Relaxed point defects in YOF (P4/nmm)

Each is one defect in a periodic cell, named by the atoms that it adds and removes. Nearby atoms may have rearranged, and its site needn't be the most stable one. Unless it was free, the lattice is the bulk crystal's, which may come from another functional.

Zn in place of one Y atom (F48O48Y47Zn, charge -1), relaxed in r2SCAN:
144
Lattice="0 -7.6667 -10.9007 7.6667 11.5 0 7.6667 -11.5 0" pbc="T T T"
O 6.706 -14.377 -10.892
O 10.547 -14.373 -10.892
O 4.793 -12.457 -10.893
O 8.625 -12.47 -10.891
O 2.877 -10.535 -10.887
O 6.711 -10.544 -10.896
O 10.539 -10.542 -10.896
O 4.797 -8.626 -10.891
O 8.624 -8.629 -10.887
O 12.456 -8.623 -10.893
O 6.707 -6.707 -10.882
O 10.543 -6.709 -10.881
O 4.793 -4.79 -10.89
O 8.626 -4.786 -10.871
O 12.454 -4.788 -10.89
O 6.711 -2.871 -10.879
O 10.539 -2.87 -10.88
O 4.791 -0.956 -10.893
O 8.625 -0.942 -10.871
O 6.704 0.962 -10.887
Zn 0.959 -6.701 -10.397
Y 8.627 -14.425 -9.73
Y 8.625 -10.558 -9.74
Y 4.795 -10.541 -9.733
Y 12.456 -10.54 -9.733
Y 4.75 -6.709 -9.728
Y 8.625 -6.711 -9.732
Y 12.5 -6.706 -9.727
Y 4.791 -2.872 -9.731
Y 8.626 -2.856 -9.725
Y 12.458 -2.872 -9.73
Y 8.623 1.018 -9.722
F 6.661 -14.35 -8.172
F 4.789 -12.457 -8.165
F 8.625 -12.49 -8.169
F 6.737 -10.57 -8.172
F 10.512 -10.569 -8.173
F 4.844 -8.68 -8.174
F 12.406 -8.681 -8.175
F 8.625 -8.626 -8.169
F 6.707 -6.707 -8.16
F 10.543 -6.708 -8.159
F 8.625 -4.791 -8.157
F 4.846 -4.734 -8.173
F 12.404 -4.734 -8.174
F 2.922 -2.85 -8.174
F 6.739 -2.845 -8.158
F 10.512 -2.844 -8.158
F 4.794 -0.956 -8.165
F 8.625 -0.924 -8.15
F 6.663 0.937 -8.168
F 10.588 0.937 -8.168
F 3.08 -6.708 -8.061
F 14.169 -6.707 -8.06
F 0.958 -4.62 -8.071
F 8.625 2.713 -8.066
Y 6.709 -12.469 -6.602
Y 2.852 -8.6 -6.606
Y 6.702 -8.624 -6.6
Y 10.548 -8.624 -6.6
Y 2.852 -4.815 -6.609
Y 6.705 -4.789 -6.594
Y 10.546 -4.79 -6.594
Y 14.399 -4.814 -6.609
Y 2.876 -0.969 -6.602
Y 6.712 -0.947 -6.593
Y 10.539 -0.946 -6.593
Y 6.732 2.9 -6.606
O 8.624 -12.456 -5.451
O 6.705 -10.54 -5.453
O 10.546 -10.543 -5.454
O 8.627 -8.626 -5.453
O 4.787 -8.618 -5.446
O 2.865 -6.706 -5.4
O 6.71 -6.709 -5.439
O 10.54 -6.707 -5.438
O 0.959 -4.799 -5.404
O 4.789 -4.795 -5.447
O 8.625 -4.789 -5.437
O 12.463 -4.795 -5.448
O 2.872 -2.879 -5.445
O 6.708 -2.874 -5.438
O 10.543 -2.874 -5.439
O 14.379 -2.88 -5.444
O 4.794 -0.959 -5.441
O 8.626 -0.958 -5.428
O 12.459 -0.959 -5.441
O 6.714 0.966 -5.44
O 10.537 0.965 -5.44
O 4.794 2.882 -5.447
O 8.625 2.885 -5.399
O 6.719 4.793 -5.4
Y 8.626 -10.541 -4.301
Y 4.788 -6.705 -4.291
Y 8.624 -6.712 -4.295
Y 12.464 -6.706 -4.292
Y 0.96 -2.873 -4.294
Y 4.788 -2.881 -4.297
Y 8.626 -2.875 -4.287
Y 12.462 -2.88 -4.298
Y 4.793 0.965 -4.299
Y 8.625 0.965 -4.284
Y 12.457 0.964 -4.299
Y 8.625 4.795 -4.255
F 6.71 -10.569 -2.739
F 4.798 -8.631 -2.718
F 8.597 -8.618 -2.745
F 6.7 -6.695 -2.716
F 10.54 -6.711 -2.717
F 4.792 -4.79 -2.718
F 8.623 -4.794 -2.715
F 12.459 -4.789 -2.719
F 2.888 -2.886 -2.715
F 6.707 -2.871 -2.716
F 10.536 -2.88 -2.717
F 14.376 -2.868 -2.716
F 0.989 -0.961 -2.742
F 8.627 -0.957 -2.707
F 12.443 -0.965 -2.717
F 4.785 -0.95 -2.717
F 2.875 0.993 -2.741
F 6.707 0.958 -2.71
F 10.544 0.964 -2.71
F 4.81 2.884 -2.718
F 8.623 2.871 -2.686
F 6.71 4.8 -2.69
F 10.549 4.79 -2.69
F 8.627 6.719 -2.69
Y 6.692 -8.607 -1.153
Y 2.891 -0.973 -1.152
Y 14.355 -0.968 -1.152
Y 2.896 2.89 -1.154
Y 2.87 -4.787 -1.128
Y 6.711 -4.794 -1.139
Y 10.538 -4.793 -1.138
Y 6.71 -0.952 -1.134
Y 10.54 -0.952 -1.135
Y 6.712 2.874 -1.125
Y 10.538 2.873 -1.124
Y 6.715 6.712 -1.127
O 8.628 -8.61 -0.04
O 0.955 -0.964 -0.035
O 2.89 0.959 -0.028
O 14.361 0.964 -0.026
